Relaxed point defects in LaB3C3 (Pm-3n)

Each is one defect in a periodic cell, named by the atoms that it adds and removes. Nearby atoms may have rearranged, and its site needn't be the most stable one. Unless it was free, the lattice is the bulk crystal's, which may come from another functional.

One interstitial H atom (B48C48HLa16, charge +1), relaxed in HSE06:
113
Lattice="9.8258 0 0 0 9.8258 0 0 0 9.8258" pbc="T T T"
B 7.383 1.226 0.001
C 8.615 2.442 0.009
B 7.377 3.675 0.002
B 2.457 6.148 0.003
C 1.221 7.399 0.02
C 3.68 7.38 0.004
B 7.377 8.586 0.008
C 7.392 0.002 1.229
C 2.508 0.069 1.234
B 0.036 2.441 1.226
B 4.937 2.458 1.219
C 2.471 4.928 1.221
C 7.377 4.902 1.229
B 9.769 7.317 1.219
B 4.91 7.376 1.216
B 1.495 0.291 2.444
C 0.091 1.196 2.448
La 2.5 7.329 2.448
B 3.738 0.025 2.453
B 6.163 0.001 2.459
C 4.936 1.24 2.451
La 7.399 2.447 2.458
La 2.544 2.614 2.455
C 0.013 3.66 2.457
C 4.944 3.691 2.459
B 1.224 4.911 2.456
B 3.71 4.934 2.453
B 6.149 4.896 2.458
B 8.603 4.89 2.455
C 0.009 6.096 2.452
C 4.903 6.144 2.453
La 7.299 7.313 2.46
C 9.582 8.45 2.466
C 4.932 8.601 2.459
B 8.597 9.801 2.457
H 0.784 8.839 2.591
C 2.502 0.057 3.669
B 0.037 2.443 3.685
B 4.941 2.46 3.694
C 2.464 4.921 3.688
C 7.371 4.896 3.686
B 9.75 7.302 3.704
B 4.912 7.376 3.694
C 7.382 9.822 3.688
La 4.932 0.01 4.924
La 9.815 0.004 4.937
B 2.471 1.241 4.917
B 7.38 1.225 4.917
C 8.615 2.44 4.911
C 1.247 2.458 4.911
C 3.703 2.462 4.92
C 6.155 2.457 4.915
B 2.468 3.691 4.923
B 7.376 3.674 4.911
La 0 4.89 4.927
La 4.927 4.912 4.932
B 2.455 6.149 4.903
B 7.368 6.121 4.93
C 8.584 7.315 4.94
C 1.216 7.397 4.879
C 3.677 7.379 4.911
C 6.137 7.368 4.91
B 2.452 8.605 4.907
B 7.374 8.585 4.908
B 0.013 2.448 6.143
B 4.922 2.457 6.146
C 2.463 4.923 6.137
C 7.373 4.9 6.147
B 4.909 7.373 6.14
B 9.825 7.359 6.142
C 2.461 9.823 6.136
C 7.38 9.821 6.141
C 0.006 1.22 7.366
C 4.917 1.224 7.366
La 2.467 2.452 7.366
La 7.379 2.451 7.373
C 0.012 3.678 7.373
C 4.919 3.685 7.373
B 1.236 4.91 7.369
B 3.688 4.918 7.365
B 6.146 4.902 7.372
B 8.602 4.908 7.37
C 0.016 6.135 7.365
C 4.909 6.142 7.365
La 2.456 7.363 7.364
La 7.371 7.359 7.372
C 4.922 8.596 7.371
C 9.824 8.59 7.374
B 1.237 9.817 7.369
B 3.69 9.819 7.365
B 6.152 9.819 7.372
B 8.601 9.819 7.372
B 0.014 2.451 8.595
B 4.926 2.458 8.593
C 2.456 4.917 8.597
C 7.369 4.899 8.595
B 0 7.364 8.598
B 4.916 7.374 8.596
C 2.459 9.817 8.596
C 7.375 9.814 8.602
La 4.934 0.009 9.815
La 9.82 0.003 9.809
B 2.475 1.242 9.819
C 1.248 2.459 9.815
C 3.704 2.463 9.822
C 6.156 2.457 9.818
B 2.468 3.693 9.81
La 4.929 4.91 9.805
La 9.824 4.894 9.814
B 7.371 6.125 9.817
C 8.59 7.324 9.815
C 6.139 7.368 9.825
B 2.455 8.603 9.819

One interstitial H atom (B48C48HLa16, charge -1), loosely relaxed in HSE06:
113
Lattice="9.8258 0 0 0 9.8258 0 0 0 9.8258" pbc="T T T"
La 4.867 0.056 0.002
B 2.315 1.119 0.001
B 7.345 1.222 0.004
C 0.982 1.948 0.001
C 6.119 2.461 0
C 8.543 2.464 0.006
C 3.674 2.617 0
B 7.361 3.685 0.002
La 5.006 5.001 0
B 7.388 6.135 0.003
B 2.492 6.227 0
C 8.577 7.329 0.005
C 3.705 7.423 0.004
B 2.442 8.6 0
B 7.335 8.58 0.001
La 9.721 9.664 0.004
B 9.781 2.323 1.198
B 4.892 2.512 1.218
C 7.379 4.92 1.236
B 9.823 7.333 1.236
B 4.916 7.406 1.237
C 2.439 9.809 1.245
C 7.345 9.823 1.235
C 2.545 5.055 1.264
La 2.425 2.497 2.344
C 4.882 1.253 2.444
C 0.045 3.677 2.436
B 8.613 4.908 2.446
B 1.204 0 2.463
B 3.672 0.018 2.46
B 6.126 0.008 2.458
C 9.764 1.204 2.499
La 7.367 2.457 2.457
C 4.925 3.715 2.465
B 1.26 4.944 2.452
B 6.154 4.926 2.474
B 3.723 4.972 2.472
C 9.824 6.134 2.46
C 4.94 6.176 2.481
La 2.466 7.398 2.476
La 7.368 7.372 2.468
C 4.917 8.619 2.471
C 9.814 8.584 2.471
B 8.57 9.819 2.483
C 2.444 0.019 3.685
C 7.345 0 3.693
B 0.001 2.457 3.68
B 4.897 2.478 3.678
C 2.467 4.928 3.687
C 7.378 4.909 3.687
B 4.931 7.394 3.696
B 9.822 7.368 3.69
La 4.897 0.031 4.914
La 9.824 0.01 4.914
B 7.366 1.24 4.917
B 2.451 1.259 4.914
C 1.226 2.461 4.908
C 3.678 2.473 4.917
C 6.135 2.466 4.912
C 8.594 2.479 4.919
B 2.461 3.687 4.911
B 7.369 3.69 4.913
La 0.016 4.904 4.913
La 4.91 4.919 4.914
B 7.379 6.142 4.915
B 2.458 6.155 4.913
C 1.229 7.383 4.909
C 3.688 7.385 4.916
C 6.149 7.388 4.912
C 8.595 7.368 4.916
B 2.453 8.621 4.912
B 7.352 8.607 4.914
C 2.45 0.023 6.142
C 7.352 0.005 6.137
B 0.002 2.455 6.146
C 2.47 4.932 6.136
C 7.385 4.915 6.142
B 4.927 7.392 6.131
B 9.822 7.366 6.136
B 4.893 2.476 6.151
C 9.765 1.203 7.324
C 4.943 6.176 7.336
La 2.468 7.399 7.349
B 8.571 9.819 7.347
B 3.672 0.018 7.365
B 6.125 0.008 7.374
C 4.883 1.252 7.376
La 7.365 2.46 7.372
C 0.046 3.675 7.398
C 4.926 3.715 7.37
B 1.263 4.946 7.372
B 6.155 4.927 7.355
B 8.612 4.906 7.381
B 3.723 4.974 7.352
C 9.824 6.134 7.358
La 7.369 7.371 7.361
C 4.917 8.619 7.366
C 9.814 8.581 7.363
B 1.204 9.824 7.366
La 2.423 2.496 7.487
B 9.781 2.319 8.63
B 4.896 2.514 8.61
C 7.375 4.913 8.592
C 2.547 5.057 8.558
B 9.823 7.332 8.59
B 4.92 7.406 8.591
C 2.432 9.804 8.582
C 7.34 9.817 8.596
H 1.645 3.398 9.813
B 2.677 4.006 9.821
La 0.048 4.825 9.824
C 1.22 7.365 9.822
C 6.142 7.38 9.824

One interstitial H atom (B48C48HLa16, atomic moments summing to 0.7 μB), loosely relaxed in HSE06:
113
Lattice="9.8258 0 0 0 9.8258 0 0 0 9.8258" pbc="T T T"
La 4.89 0.036 0.002
B 2.395 1.188 0.001
B 7.345 1.231 0.003
C 8.546 2.466 0.007
C 3.64 2.551 0.003
B 7.362 3.687 0.001
La 5.036 5.003 0.002
B 2.488 6.209 0.001
B 7.394 6.153 0.002
C 3.701 7.403 0.005
C 8.596 7.353 0.005
B 2.453 8.61 0
B 7.349 8.598 0
La 9.758 9.73 0.002
C 2.45 0.005 1.236
C 7.354 0.006 1.231
B 9.763 2.369 1.235
B 4.889 2.494 1.222
C 7.383 4.927 1.234
C 2.53 5.007 1.245
B 0.003 7.354 1.237
B 4.917 7.399 1.239
C 4.891 1.248 2.448
La 2.448 2.476 2.43
C 0.031 3.672 2.431
B 8.607 4.911 2.446
B 1.211 0.005 2.457
B 3.676 0.014 2.46
B 6.129 0.007 2.458
C 9.768 1.212 2.486
La 7.348 2.458 2.464
C 4.915 3.707 2.462
B 1.244 4.926 2.454
B 6.15 4.925 2.47
B 3.712 4.955 2.468
C 0.001 6.136 2.457
C 4.932 6.169 2.473
La 2.467 7.389 2.47
La 7.369 7.378 2.471
C 4.915 8.615 2.468
C 9.822 8.592 2.465
B 8.575 9.824 2.475
C 2.443 0.013 3.684
C 7.349 -0.001 3.691
B 4.901 2.474 3.685
B 9.818 2.458 3.685
C 2.455 4.921 3.685
C 7.374 4.909 3.684
B 0 7.37 3.688
B 4.923 7.387 3.694
La 4.903 0.017 4.913
La 9.817 0.006 4.913
B 2.447 1.245 4.915
B 7.364 1.236 4.916
C 1.22 2.46 4.909
C 3.674 2.468 4.918
C 6.132 2.467 4.911
C 8.589 2.475 4.918
B 2.452 3.693 4.912
B 7.363 3.692 4.913
La 0 4.91 4.913
La 4.91 4.924 4.914
B 7.376 6.144 4.915
B 2.451 6.151 4.913
C 1.227 7.382 4.91
C 3.683 7.378 4.917
C 6.146 7.385 4.911
C 8.596 7.369 4.917
B 2.451 8.614 4.913
B 7.355 8.606 4.913
C 2.449 0.019 6.144
C 7.354 0.006 6.137
B 4.898 2.471 6.144
B 9.817 2.457 6.141
C 2.459 4.926 6.14
C 7.38 4.916 6.143
B -0.001 7.369 6.139
B 4.922 7.387 6.133
C 9.768 1.212 7.337
C 4.933 6.169 7.346
B 1.211 0.004 7.372
B 3.677 0.014 7.366
B 6.128 0.007 7.374
C 4.891 1.247 7.373
La 2.448 2.474 7.4
La 7.347 2.459 7.364
C 0.031 3.672 7.404
C 4.915 3.707 7.372
B 1.244 4.927 7.374
B 6.149 4.925 7.359
B 8.605 4.911 7.38
B 3.711 4.955 7.356
C 0 6.136 7.363
La 2.468 7.39 7.357
La 7.37 7.378 7.356
C 4.915 8.615 7.368
C 9.821 8.591 7.368
B 8.575 9.824 7.351
C 7.349 -0.001 8.598
B 9.763 2.368 8.591
B 4.892 2.497 8.605
C 7.378 4.92 8.594
C 2.528 5.006 8.579
B 0.003 7.355 8.59
B 4.92 7.4 8.59
C 2.443 9.823 8.591
C 1.041 2.124 9.824
C 6.112 2.468 9.824
H 1.554 3.185 9.816
B 2.732 3.989 9.824
La 0.034 4.893 9.825
C 1.227 7.38 9.822
C 6.15 7.392 9.823
